Relaxed surfaces of CrTiSbO6 (P42nm)

Miller indices refer to the conventional cell with roughly a = 4.7 Å, c = 9.2 Å. A slab's termination, or an adsorbate's site, needn't be the most stable one. Unless it was free, the lattice is the bulk crystal's, which may come from another functional.

A (110) slab (12 Cr, 72 O, 12 Sb and 12 Ti atoms), relaxed in r2SCAN+U:
108
Lattice="6.5147 0 0 0 18.1654 0 0 0 23.7697" pbc="T T F"
O 3.254 3.021 6.148
O 3.253 6.05 6.148
O 3.255 9.045 6.119
O 3.253 12.103 6.149
O 3.254 15.132 6.148
O 3.252 18.128 6.119
Ti 3.254 7.489 7.136
Ti 3.252 16.572 7.135
O 1.224 4.514 7.23
O 5.281 4.515 7.234
O 1.212 7.553 7.22
O 5.295 7.552 7.222
O 1.224 13.598 7.231
O 5.281 13.597 7.233
O 1.21 16.635 7.218
O 5.293 16.636 7.224
O 1.197 1.539 7.276
Sb 3.25 1.5 7.314
O 5.306 1.537 7.283
Cr 3.252 4.522 7.316
O 1.199 10.62 7.279
Sb 3.254 10.582 7.314
O 5.308 10.621 7.28
Cr 3.253 13.605 7.316
Sb 6.512 6.035 7.45
Sb 6.509 15.118 7.45
Ti 6.507 2.958 7.533
Cr 6.51 9.072 7.453
Ti 6.513 12.041 7.533
Cr 6.51 18.155 7.453
O 3.249 0.051 8.662
O 3.252 3.012 8.69
O 3.251 6.099 8.665
O 3.254 9.133 8.662
O 3.251 12.095 8.69
O 3.252 15.182 8.666
O 6.512 9.063 9.347
O 6.513 18.146 9.347
O 6.513 3.035 9.365
O 6.513 6.067 9.379
O 6.512 12.118 9.365
O 6.512 15.15 9.379
Cr 3.253 0.047 10.634
Sb 6.511 1.487 10.634
O 1.94 1.561 10.636
O 4.567 1.56 10.632
Ti 3.253 3.044 10.634
O 1.966 4.544 10.636
O 4.542 4.544 10.632
Cr 6.511 4.566 10.634
Sb 3.254 6.096 10.634
Ti 6.512 7.545 10.634
O 1.937 7.608 10.636
O 4.571 7.607 10.632
Cr 3.255 9.13 10.634
O 1.941 10.643 10.635
O 4.568 10.643 10.632
Sb 6.512 10.57 10.634
Ti 3.254 12.127 10.634
O 1.966 13.627 10.636
O 4.541 13.627 10.633
Cr 6.511 13.648 10.634
Sb 3.254 15.179 10.634
Ti 6.511 16.628 10.635
O 1.937 16.69 10.636
O 4.571 16.69 10.632
O 6.51 3.035 11.903
O 6.51 6.067 11.889
O 6.51 9.063 11.92
O 6.51 12.118 11.903
O 6.51 15.15 11.889
O 6.51 18.146 11.92
O 3.256 0.051 12.606
O 3.256 3.012 12.578
O 3.256 6.099 12.602
O 3.257 9.133 12.606
O 3.256 12.095 12.578
O 3.257 15.182 12.602
Ti 6.512 2.958 13.735
Ti 6.513 12.041 13.735
Sb 6.512 6.035 13.818
Cr 6.512 9.072 13.814
Sb 6.511 15.118 13.818
Cr 6.512 18.155 13.814
O 1.201 1.538 13.987
Sb 3.255 1.499 13.954
O 5.309 1.537 13.99
O 1.226 4.514 14.035
Cr 3.255 4.522 13.952
O 5.284 4.515 14.038
O 1.214 7.552 14.045
O 5.297 7.552 14.049
O 1.201 10.62 13.986
Sb 3.256 10.582 13.954
O 5.31 10.621 13.991
O 1.226 13.598 14.035
Cr 3.255 13.605 13.952
O 5.284 13.597 14.037
O 1.213 16.635 14.045
O 5.296 16.636 14.048
Ti 3.255 7.489 14.132
Ti 3.255 16.572 14.132
O 3.254 3.02 15.119
O 3.254 6.05 15.12
O 3.254 9.045 15.149
O 3.254 12.103 15.119
O 3.254 15.133 15.12
O 3.254 18.127 15.149

A (110) slab with H added as an adsorbate (12 Cr, 1 H, 72 O, 12 Sb and 12 Ti atoms, net moment 0.6 μB), relaxed in r2SCAN+U with the first 36 atoms held:
109
Lattice="6.5147 0 0 0 18.1654 0 0 0 23.7697" pbc="T T F"
O 3.254 3.021 6.148
O 3.253 6.05 6.148
O 3.255 9.045 6.119
O 3.253 12.103 6.149
O 3.254 15.132 6.148
O 3.252 18.128 6.119
Ti 3.254 7.489 7.136
Ti 3.252 16.572 7.135
O 1.224 4.514 7.23
O 5.281 4.515 7.234
O 1.212 7.553 7.22
O 5.295 7.552 7.222
O 1.224 13.598 7.231
O 5.281 13.597 7.233
O 1.21 16.635 7.218
O 5.293 16.636 7.224
O 1.197 1.539 7.276
Sb 3.25 1.5 7.314
O 5.306 1.537 7.283
Cr 3.252 4.522 7.316
O 1.199 10.62 7.279
Sb 3.254 10.582 7.314
O 5.308 10.621 7.28
Cr 3.253 13.605 7.316
Sb 6.512 6.035 7.45
Sb 6.509 15.118 7.45
Ti 6.507 2.958 7.533
Cr 6.51 9.072 7.453
Ti 6.513 12.041 7.533
Cr 6.51 18.155 7.453
O 3.249 0.051 8.662
O 3.252 3.012 8.69
O 3.251 6.099 8.665
O 3.254 9.133 8.662
O 3.251 12.095 8.69
O 3.252 15.182 8.666
O 6.51 9.081 9.35
O 6.511 3.038 9.368
O 6.511 6.059 9.374
O 6.51 12.117 9.37
O 6.51 15.146 9.38
O 6.511 18.154 9.351
Cr 3.252 0.047 10.633
Sb 6.51 1.487 10.631
O 1.944 1.571 10.642
O 4.562 1.57 10.64
Ti 3.253 3.038 10.61
Cr 6.51 4.578 10.631
Sb 3.253 6.096 10.627
O 1.95 7.605 10.648
O 4.555 7.604 10.646
Ti 6.51 7.575 10.636
Cr 3.253 9.12 10.613
Sb 6.51 10.568 10.642
Ti 3.251 12.129 10.614
O 1.968 13.625 10.642
O 4.537 13.626 10.643
Cr 6.51 13.653 10.639
Sb 3.252 15.183 10.636
Ti 6.51 16.632 10.641
O 1.941 16.693 10.64
O 4.564 16.693 10.64
O 1.971 4.548 10.654
O 4.535 4.549 10.652
O 1.949 10.64 10.651
O 4.557 10.641 10.653
O 6.509 3.037 11.905
O 6.507 6.06 11.897
O 6.509 9.071 11.925
O 6.512 12.122 11.908
O 6.511 15.147 11.903
O 6.51 18.16 11.922
O 3.253 0.056 12.611
O 3.256 3.021 12.601
O 3.254 6.129 12.637
O 3.249 12.101 12.596
O 3.251 15.187 12.613
O 3.257 9.1 12.655
Ti 6.514 2.952 13.727
Ti 6.513 12.067 13.737
Sb 6.511 6.03 13.802
Sb 6.507 15.129 13.834
Cr 6.51 18.157 13.82
Cr 3.254 4.486 13.935
Cr 6.509 9.083 13.86
O 1.205 1.549 14
Sb 3.255 1.496 13.957
O 5.304 1.549 14.003
Ti 3.252 7.617 14.01
O 1.209 10.621 14.007
Sb 3.254 10.646 13.971
O 5.296 10.626 14.008
O 1.227 13.593 14.042
Cr 3.252 13.626 13.962
O 5.273 13.592 14.036
O 5.288 16.656 14.049
O 1.226 4.511 14.052
O 5.28 4.513 14.061
O 1.227 7.531 14.091
O 5.278 7.528 14.104
Ti 3.251 16.582 14.136
O 1.216 16.655 14.055
O 3.253 3.03 15.13
O 3.255 9.042 15.132
O 3.253 15.147 15.132
O 3.241 6.03 15.197
O 3.251 12.132 15.165
O 3.256 18.139 15.162
H 3.338 5.917 16.145

A (110) slab with H added as an adsorbate (12 Cr, 1 H, 72 O, 12 Sb and 12 Ti atoms, net moment 0.5 μB), relaxed in r2SCAN+U with the first 36 atoms held:
109
Lattice="6.5147 0 0 0 18.1654 0 0 0 23.7697" pbc="T T F"
O 3.254 3.021 6.148
O 3.253 6.05 6.148
O 3.255 9.045 6.119
O 3.253 12.103 6.149
O 3.254 15.132 6.148
O 3.252 18.128 6.119
Ti 3.254 7.489 7.136
Ti 3.252 16.572 7.135
O 1.224 4.514 7.23
O 5.281 4.515 7.234
O 1.212 7.553 7.22
O 5.295 7.552 7.222
O 1.224 13.598 7.231
O 5.281 13.597 7.233
O 1.21 16.635 7.218
O 5.293 16.636 7.224
O 1.197 1.539 7.276
Sb 3.25 1.5 7.314
O 5.306 1.537 7.283
Cr 3.252 4.522 7.316
O 1.199 10.62 7.279
Sb 3.254 10.582 7.314
O 5.308 10.621 7.28
Cr 3.253 13.605 7.316
Sb 6.512 6.035 7.45
Sb 6.509 15.118 7.45
Ti 6.507 2.958 7.533
Cr 6.51 9.072 7.453
Ti 6.513 12.041 7.533
Cr 6.51 18.155 7.453
O 3.249 0.051 8.662
O 3.252 3.012 8.69
O 3.251 6.099 8.665
O 3.254 9.133 8.662
O 3.251 12.095 8.69
O 3.252 15.182 8.666
O 6.512 9.077 9.35
O 6.511 3.041 9.37
O 6.512 6.06 9.377
O 6.512 12.116 9.37
O 6.512 15.145 9.378
O 6.512 18.157 9.353
Cr 3.253 0.045 10.635
Sb 6.511 1.491 10.636
O 1.945 1.569 10.646
O 4.562 1.569 10.644
Ti 3.253 3.034 10.624
Cr 6.511 4.581 10.639
Sb 3.254 6.094 10.608
Cr 3.253 9.126 10.636
Sb 6.511 10.563 10.635
Ti 3.254 12.134 10.598
O 1.968 13.627 10.635
O 4.539 13.628 10.633
Cr 6.511 13.652 10.634
Sb 3.253 15.182 10.636
Ti 6.51 16.638 10.634
O 1.942 16.69 10.643
O 4.564 16.69 10.641
O 1.972 4.552 10.658
O 4.534 4.552 10.655
O 1.958 7.601 10.671
O 4.549 7.601 10.669
Ti 6.511 7.568 10.652
O 1.951 10.645 10.658
O 4.556 10.645 10.656
O 6.51 3.037 11.913
O 6.509 6.054 11.92
O 6.51 9.074 11.917
O 6.509 12.118 11.91
O 6.51 15.142 11.896
O 6.51 18.157 11.924
O 3.255 0.044 12.613
O 3.254 3.013 12.608
O 3.257 6.078 12.629
O 3.257 12.137 12.581
O 3.254 15.18 12.618
O 3.254 9.117 12.703
Ti 6.511 2.945 13.74
Ti 6.51 12.052 13.735
Sb 6.511 6.02 13.832
Cr 6.513 9.072 13.85
Sb 6.512 15.121 13.818
Cr 6.511 18.151 13.823
Sb 3.255 10.656 13.901
O 1.203 1.535 14.001
Sb 3.254 1.485 13.959
O 5.306 1.536 14.002
Cr 3.254 4.471 13.982
Ti 3.255 7.351 14.041
O 1.212 10.632 14.011
O 5.297 10.629 14.019
Cr 3.254 13.63 13.969
O 1.226 4.501 14.072
O 5.281 4.501 14.073
O 1.23 7.523 14.097
O 5.28 7.525 14.106
O 1.227 13.597 14.051
O 5.282 13.599 14.052
O 1.216 16.634 14.058
Ti 3.255 16.57 14.143
O 5.293 16.633 14.059
O 3.253 2.996 15.149
O 3.253 15.138 15.147
O 3.253 6.05 15.164
O 3.247 9.089 15.222
O 3.255 12.096 15.152
O 3.254 18.122 15.163
H 3.301 9.254 16.168

A (110) slab with H added as an adsorbate (12 Cr, 1 H, 72 O, 12 Sb and 12 Ti atoms, net moment 0.8 μB), relaxed in r2SCAN+U with the first 36 atoms held:
109
Lattice="6.5147 0 0 0 18.1654 0 0 0 23.7697" pbc="T T F"
O 3.254 3.021 6.148
O 3.253 6.05 6.148
O 3.255 9.045 6.119
O 3.253 12.103 6.149
O 3.254 15.132 6.148
O 3.252 18.128 6.119
Ti 3.254 7.489 7.136
Ti 3.252 16.572 7.135
O 1.224 4.514 7.23
O 5.281 4.515 7.234
O 1.212 7.553 7.22
O 5.295 7.552 7.222
O 1.224 13.598 7.231
O 5.281 13.597 7.233
O 1.21 16.635 7.218
O 5.293 16.636 7.224
O 1.197 1.539 7.276
Sb 3.25 1.5 7.314
O 5.306 1.537 7.283
Cr 3.252 4.522 7.316
O 1.199 10.62 7.279
Sb 3.254 10.582 7.314
O 5.308 10.621 7.28
Cr 3.253 13.605 7.316
Sb 6.512 6.035 7.45
Sb 6.509 15.118 7.45
Ti 6.507 2.958 7.533
Cr 6.51 9.072 7.453
Ti 6.513 12.041 7.533
Cr 6.51 18.155 7.453
O 3.249 0.051 8.662
O 3.252 3.012 8.69
O 3.251 6.099 8.665
O 3.254 9.133 8.662
O 3.251 12.095 8.69
O 3.252 15.182 8.666
O 6.49 9.068 9.325
O 6.502 3.02 9.353
O 6.494 6.064 9.368
O 6.504 12.116 9.36
O 6.512 15.151 9.378
O 6.513 18.141 9.351
Cr 3.257 0.038 10.628
Sb -0.001 1.499 10.642
O 1.947 1.546 10.639
Ti 3.248 3.071 10.604
O 1.968 4.528 10.614
Cr 6.504 4.599 10.636
Sb 3.23 6.11 10.649
O 1.938 7.617 10.635
Cr 3.236 9.112 10.611
Sb 6.5 10.523 10.598
O 1.941 10.656 10.637
Ti 3.244 12.097 10.608
O 1.965 13.626 10.633
O 4.54 13.615 10.63
Cr 6.509 13.636 10.628
Sb 3.259 15.155 10.63
Ti 6.513 16.634 10.628
O 4.567 16.672 10.643
O 4.564 1.556 10.653
O 4.516 4.542 10.656
O 4.534 7.606 10.678
O 4.545 10.652 10.671
O 1.948 16.669 10.657
Ti 6.496 7.423 10.829
O 0.021 3.049 11.898
O 0.017 6.031 11.864
O 0.005 9.086 11.931
O 6.511 12.104 11.882
O 6.508 15.147 11.885
O 6.507 18.141 11.919
O 3.264 0.007 12.628
O 3.221 3.003 12.599
O 3.143 6.092 12.629
O 3.179 9.137 12.617
O 3.218 12.153 12.611
O 3.294 15.133 12.627
Ti 6.448 3.046 13.717
Ti 6.477 12.045 13.7
Cr 0.002 0.022 13.813
Cr 6.509 9.05 13.82
Sb 0 15.14 13.807
Sb 3.237 1.502 13.943
Cr 3.272 4.514 13.88
Sb 3.233 10.635 13.919
O 5.267 10.673 13.947
O 1.197 1.515 13.997
O 5.3 1.538 13.999
O 5.25 4.498 13.955
Ti 3.01 7.64 14.036
O 5.201 7.697 14.018
O 1.202 10.707 14.038
Cr 3.23 13.668 14.039
O 1.227 16.646 14.03
O 1.234 13.63 14.051
O 5.285 13.638 14.07
Ti 3.259 16.624 14.103
O 5.291 16.638 14.078
O 1.213 7.688 14.196
O 1.257 4.177 14.51
O 3.551 6.082 15.129
Sb 5.589 6.14 15.126
O 3.247 9.157 15.148
O 3.346 12.224 15.089
O 3.213 15.115 15.11
O 3.297 3.011 15.158
H 1.803 3.636 15.164
O 3.257 18.116 15.151

A (110) slab with H added as an adsorbate (12 Cr, 1 H, 72 O, 12 Sb and 12 Ti atoms, net moment 1 μB), relaxed in r2SCAN+U with the first 36 atoms held:
109
Lattice="6.5147 0 0 0 18.1654 0 0 0 23.7697" pbc="T T F"
O 3.254 3.021 6.148
O 3.253 6.05 6.148
O 3.255 9.045 6.119
O 3.253 12.103 6.149
O 3.254 15.132 6.148
O 3.252 18.128 6.119
Ti 3.254 7.489 7.136
Ti 3.252 16.572 7.135
O 1.224 4.514 7.23
O 5.281 4.515 7.234
O 1.212 7.553 7.22
O 5.295 7.552 7.222
O 1.224 13.598 7.231
O 5.281 13.597 7.233
O 1.21 16.635 7.218
O 5.293 16.636 7.224
O 1.197 1.539 7.276
Sb 3.25 1.5 7.314
O 5.306 1.537 7.283
Cr 3.252 4.522 7.316
O 1.199 10.62 7.279
Sb 3.254 10.582 7.314
O 5.308 10.621 7.28
Cr 3.253 13.605 7.316
Sb 6.512 6.035 7.45
Sb 6.509 15.118 7.45
Ti 6.507 2.958 7.533
Cr 6.51 9.072 7.453
Ti 6.513 12.041 7.533
Cr 6.51 18.155 7.453
O 3.249 0.051 8.662
O 3.252 3.012 8.69
O 3.251 6.099 8.665
O 3.254 9.133 8.662
O 3.251 12.095 8.69
O 3.252 15.182 8.666
O 6.511 9.061 9.344
O 6.512 18.135 9.34
O 6.511 3.043 9.358
O 6.512 6.067 9.377
O 6.512 12.123 9.362
O 6.511 15.154 9.393
Cr 3.253 0.045 10.631
Sb 6.51 1.47 10.598
O 1.945 1.572 10.63
O 4.561 1.572 10.626
Ti 3.253 3.02 10.618
O 1.967 4.547 10.644
O 4.539 4.548 10.641
Cr 6.51 4.561 10.628
Sb 3.253 6.082 10.625
O 1.941 7.598 10.633
O 4.566 7.598 10.631
Ti 6.511 7.556 10.617
Cr 3.254 9.118 10.607
O 1.945 10.62 10.632
O 4.562 10.621 10.629
Sb 6.511 10.576 10.635
Ti 3.253 12.139 10.624
O 1.968 13.62 10.639
O 4.538 13.619 10.637
Sb 3.253 15.184 10.639
O 1.937 16.692 10.649
O 4.569 16.692 10.647
Cr 6.511 13.663 10.669
Ti 6.511 16.569 10.731
O 6.51 0.003 11.897
O 6.508 3.026 11.88
O 6.509 6.073 11.875
O 6.509 9.049 11.915
O 6.511 12.108 11.878
O 6.51 15.149 11.983
O 3.255 0.084 12.598
O 3.257 3.035 12.587
O 3.255 6.131 12.621
O 3.257 9.078 12.642
O 3.255 12.058 12.57
O 3.256 15.171 12.598
Ti 6.511 2.949 13.708
Ti 6.514 12.105 13.722
Sb 6.513 6.034 13.79
Cr 6.513 9.09 13.813
Cr 6.511 18.161 13.783
Cr 3.254 4.499 13.921
Cr 3.254 13.595 13.933
Sb 3.254 1.511 13.959
O 1.21 1.577 13.981
O 5.299 1.577 13.985
O 1.229 4.528 14.029
O 5.281 4.53 14.04
Ti 3.255 7.618 14.001
O 1.213 10.572 13.987
Sb 3.255 10.624 13.967
O 5.298 10.574 13.991
O 1.268 13.482 13.957
O 5.242 13.48 13.961
Sb 6.511 15.144 14.034
O 1.242 16.776 13.972
O 5.265 16.776 13.975
O 1.227 7.537 14.061
O 5.285 7.536 14.072
Ti 3.254 16.621 14.108
O 3.254 3.054 15.122
O 3.255 9.019 15.134
O 3.254 15.147 15.072
O 3.253 -0.001 15.165
O 3.244 6.033 15.187
O 3.249 12.107 15.154
H 3.338 5.921 16.134

A (110) slab with H added as an adsorbate (12 Cr, 1 H, 72 O, 12 Sb and 12 Ti atoms, net moment 1 μB), relaxed in r2SCAN+U with the first 36 atoms held:
109
Lattice="6.5147 0 0 0 18.1654 0 0 0 23.7697" pbc="T T F"
O 3.254 3.021 6.148
O 3.253 6.05 6.148
O 3.255 9.045 6.119
O 3.253 12.103 6.149
O 3.254 15.132 6.148
O 3.252 18.128 6.119
Ti 3.254 7.489 7.136
Ti 3.252 16.572 7.135
O 1.224 4.514 7.23
O 5.281 4.515 7.234
O 1.212 7.553 7.22
O 5.295 7.552 7.222
O 1.224 13.598 7.231
O 5.281 13.597 7.233
O 1.21 16.635 7.218
O 5.293 16.636 7.224
O 1.197 1.539 7.276
Sb 3.25 1.5 7.314
O 5.306 1.537 7.283
Cr 3.252 4.522 7.316
O 1.199 10.62 7.279
Sb 3.254 10.582 7.314
O 5.308 10.621 7.28
Cr 3.253 13.605 7.316
Sb 6.512 6.035 7.45
Sb 6.509 15.118 7.45
Ti 6.507 2.958 7.533
Cr 6.51 9.072 7.453
Ti 6.513 12.041 7.533
Cr 6.51 18.155 7.453
O 3.249 0.051 8.662
O 3.252 3.012 8.69
O 3.251 6.099 8.665
O 3.254 9.133 8.662
O 3.251 12.095 8.69
O 3.252 15.182 8.666
O 6.513 9.045 9.345
O 6.514 18.147 9.344
O 6.513 3.046 9.362
O 6.513 6.071 9.394
O 6.513 12.125 9.358
O 6.513 15.151 9.378
Cr 3.255 0.031 10.606
Sb 6.511 1.488 10.623
O 1.947 1.556 10.635
O 4.561 1.556 10.627
Ti 3.254 3.039 10.605
O 4.536 4.53 10.645
Sb 3.255 6.095 10.631
Cr 3.255 9.129 10.633
O 1.946 10.647 10.629
O 4.564 10.647 10.626
Sb 6.512 10.557 10.6
Ti 3.255 12.116 10.631
O 1.967 13.629 10.637
O 4.542 13.629 10.633
Cr 6.512 13.647 10.633
Sb 3.255 15.171 10.631
Ti 6.512 16.625 10.634
O 1.937 16.683 10.623
O 4.572 16.682 10.616
O 1.971 4.531 10.651
Cr 6.511 4.582 10.667
Ti 6.511 7.495 10.729
O 1.942 7.598 10.661
O 4.567 7.6 10.655
O 6.505 3.027 11.872
O 6.512 9.082 11.898
O 6.511 12.11 11.881
O 6.51 15.156 11.887
O 6.506 18.151 11.916
O 6.505 6.063 11.987
O 3.257 2.972 12.627
O 3.266 6.076 12.602
O 3.258 9.163 12.612
O 3.259 12.116 12.581
O 3.26 15.19 12.608
O 3.269 18.149 12.564
Ti 0.02 3.022 13.7
Ti 6.514 12.049 13.713
Cr 0 -0.001 13.817
Cr 0.001 9.095 13.782
Sb 0.002 15.124 13.817
Sb 3.261 1.425 13.863
Cr 3.261 4.576 13.884
O 1.226 1.519 13.982
O 5.297 1.53 14.032
O 1.281 4.414 13.955
O 5.241 4.392 14.005
Sb 6.513 6.078 14.029
O 1.249 7.697 13.969
O 5.268 7.701 13.974
Sb 3.258 10.616 13.959
O 1.212 10.659 13.98
O 5.304 10.658 13.983
O 1.231 13.611 14.03
Cr 3.258 13.612 13.952
O 5.286 13.612 14.033
O 1.221 16.638 14.048
Ti 3.258 7.577 14.117
Ti 3.259 16.542 14.13
O 5.298 16.636 14.06
O 3.263 6.073 15.068
O 3.258 12.13 15.132
O 3.256 15.135 15.143
O 3.259 18.139 15.137
O 3.185 2.983 15.192
O 3.256 9.091 15.172
H 3.838 2.935 15.897

A (110) slab with H added as an adsorbate (12 Cr, 1 H, 72 O, 12 Sb and 12 Ti atoms, net moment 0.6 μB), relaxed in r2SCAN+U with the first 36 atoms held:
109
Lattice="6.5147 0 0 0 18.1654 0 0 0 23.7697" pbc="T T F"
O 3.254 3.021 6.148
O 3.253 6.05 6.148
O 3.255 9.045 6.119
O 3.253 12.103 6.149
O 3.254 15.132 6.148
O 3.252 18.128 6.119
Ti 3.254 7.489 7.136
Ti 3.252 16.572 7.135
O 1.224 4.514 7.23
O 5.281 4.515 7.234
O 1.212 7.553 7.22
O 5.295 7.552 7.222
O 1.224 13.598 7.231
O 5.281 13.597 7.233
O 1.21 16.635 7.218
O 5.293 16.636 7.224
O 1.197 1.539 7.276
Sb 3.25 1.5 7.314
O 5.306 1.537 7.283
Cr 3.252 4.522 7.316
O 1.199 10.62 7.279
Sb 3.254 10.582 7.314
O 5.308 10.621 7.28
Cr 3.253 13.605 7.316
Sb 6.512 6.035 7.45
Sb 6.509 15.118 7.45
Ti 6.507 2.958 7.533
Cr 6.51 9.072 7.453
Ti 6.513 12.041 7.533
Cr 6.51 18.155 7.453
O 3.249 0.051 8.662
O 3.252 3.012 8.69
O 3.251 6.099 8.665
O 3.254 9.133 8.662
O 3.251 12.095 8.69
O 3.252 15.182 8.666
O 6.509 3.022 9.347
O 6.509 9.061 9.322
O 6.51 6.065 9.369
O 6.51 12.118 9.355
O 6.51 15.149 9.376
O 6.51 18.148 9.35
Cr 3.251 0.032 10.617
Sb 6.51 1.502 10.647
O 1.948 1.552 10.643
O 4.558 1.551 10.646
Ti 3.253 3.061 10.624
O 1.979 4.53 10.637
O 4.525 4.532 10.641
Cr 6.511 4.595 10.64
Cr 3.252 9.112 10.623
Sb 6.509 10.522 10.589
O 1.948 10.65 10.635
O 4.555 10.65 10.636
Ti 3.252 12.093 10.617
O 1.965 13.619 10.633
O 4.538 13.62 10.635
Cr 6.509 13.637 10.628
Sb 3.251 15.156 10.635
Ti 6.509 16.637 10.632
O 1.939 16.667 10.634
O 4.564 16.667 10.637
Sb 3.25 6.104 10.653
O 1.953 7.607 10.654
O 4.549 7.604 10.659
Ti 6.509 7.421 10.822
O 0.002 3.054 11.87
O 0 6.032 11.885
O 6.508 9.08 11.916
O 6.509 12.092 11.872
O 6.51 15.15 11.881
O 6.514 18.145 11.922
O 3.254 2.997 12.642
O 3.238 6.08 12.633
O 3.247 9.142 12.59
O 3.252 12.121 12.598
O 3.244 15.137 12.63
O 3.245 18.14 12.584
Ti 6.49 3.143 13.705
Ti 6.509 12.031 13.693
Cr 6.51 0.048 13.823
Cr 6.502 9.03 13.8
Sb 6.506 15.142 13.805
Sb 3.252 1.443 13.873
Cr 3.247 4.586 13.925
Sb 3.249 10.588 13.918
O 5.284 1.548 13.992
O 1.216 1.55 14.033
O 5.242 4.47 14.04
O 1.212 10.665 13.991
O 5.285 10.668 13.997
O 1.222 13.619 14.021
Cr 3.253 13.611 13.959
O 5.273 13.619 14.018
O 5.283 16.645 14.047
O 1.252 4.432 14.111
Ti 3.239 7.523 14.125
O 1.211 7.593 14.074
O 5.271 7.601 14.068
O 1.215 16.643 14.059
Ti 3.249 16.567 14.143
Sb 6.488 6.106 14.792
O 3.249 6.074 15.142
O 3.236 12.198 15.088
O 3.255 15.112 15.13
O 3.251 18.133 15.146
O 3.317 2.977 15.227
O 3.243 9.109 15.153
H 2.593 2.935 15.861

A (110) slab (12 Cr, 72 O, 12 Sb and 12 Ti atoms, net moment 1.4 μB), relaxed in r2SCAN+U with the first 36 atoms held:
108
Lattice="6.5147 0 0 0 18.1654 0 0 0 23.7697" pbc="T T F"
O 3.254 3.021 6.148
O 3.253 6.05 6.148
O 3.255 9.045 6.119
O 3.253 12.103 6.149
O 3.254 15.132 6.148
O 3.252 18.128 6.119
Ti 3.254 7.489 7.136
Ti 3.252 16.572 7.135
O 1.224 4.514 7.23
O 5.281 4.515 7.234
O 1.212 7.553 7.22
O 5.295 7.552 7.222
O 1.224 13.598 7.231
O 5.281 13.597 7.233
O 1.21 16.635 7.218
O 5.293 16.636 7.224
O 1.197 1.539 7.276
Sb 3.25 1.5 7.314
O 5.306 1.537 7.283
Cr 3.252 4.522 7.316
O 1.199 10.62 7.279
Sb 3.254 10.582 7.314
O 5.308 10.621 7.28
Cr 3.253 13.605 7.316
Sb 6.512 6.035 7.45
Sb 6.509 15.118 7.45
Ti 6.507 2.958 7.533
Cr 6.51 9.072 7.453
Ti 6.513 12.041 7.533
Cr 6.51 18.155 7.453
O 3.249 0.051 8.662
O 3.252 3.012 8.69
O 3.251 6.099 8.665
O 3.254 9.133 8.662
O 3.251 12.095 8.69
O 3.252 15.182 8.666
O 6.51 9.045 9.344
O 6.512 18.142 9.342
O 6.511 3.046 9.358
O 6.511 6.075 9.392
O 6.511 12.123 9.356
O 6.511 15.15 9.377
Cr 3.253 0.038 10.624
Sb 6.51 1.488 10.623
O 1.943 1.552 10.624
O 4.563 1.552 10.621
Ti 3.253 3.041 10.618
O 1.966 4.537 10.633
O 4.54 4.537 10.632
Sb 3.252 6.088 10.638
Cr 3.253 9.125 10.631
O 1.945 10.647 10.628
O 4.562 10.648 10.628
Sb 6.51 10.554 10.6
Ti 3.253 12.116 10.627
O 1.966 13.626 10.632
O 4.541 13.625 10.631
Cr 6.511 13.647 10.63
Sb 3.253 15.17 10.635
Ti 6.51 16.63 10.638
O 1.937 16.68 10.634
O 4.569 16.681 10.632
Cr 6.51 4.582 10.664
Ti 6.51 7.49 10.73
O 1.941 7.598 10.662
O 4.564 7.597 10.662
O 6.509 3.025 11.869
O 6.51 9.083 11.901
O 6.51 12.108 11.881
O 6.509 15.15 11.885
O 6.51 18.146 11.914
O 6.51 6.067 11.983
O 3.254 0.02 12.593
O 3.255 2.989 12.571
O 3.251 6.04 12.615
O 3.252 9.155 12.604
O 3.252 12.115 12.584
O 3.255 15.17 12.612
Ti 6.511 3.009 13.702
Ti 6.509 12.051 13.709
Cr 6.511 0.007 13.816
Cr 6.51 9.089 13.786
Sb 6.51 15.132 13.814
Sb 3.254 1.48 13.914
O 1.27 4.416 13.946
O 5.235 4.416 13.947
Cr 3.255 4.497 13.93
Sb 3.253 10.605 13.944
O 1.21 1.526 13.993
O 5.297 1.526 13.996
Sb 6.51 6.068 14.027
O 1.245 7.694 13.973
O 5.261 7.694 13.971
O 1.209 10.665 13.989
O 5.296 10.664 13.987
O 1.226 13.615 14.026
Cr 3.252 13.619 13.954
O 5.28 13.615 14.027
O 1.216 16.639 14.046
O 5.29 16.639 14.049
Ti 3.253 7.55 14.119
Ti 3.253 16.579 14.137
O 3.25 3.081 15.074
O 3.254 6.045 15.06
O 3.256 12.157 15.109
O 3.252 15.133 15.124
O 3.252 18.141 15.148
O 3.253 9.09 15.161
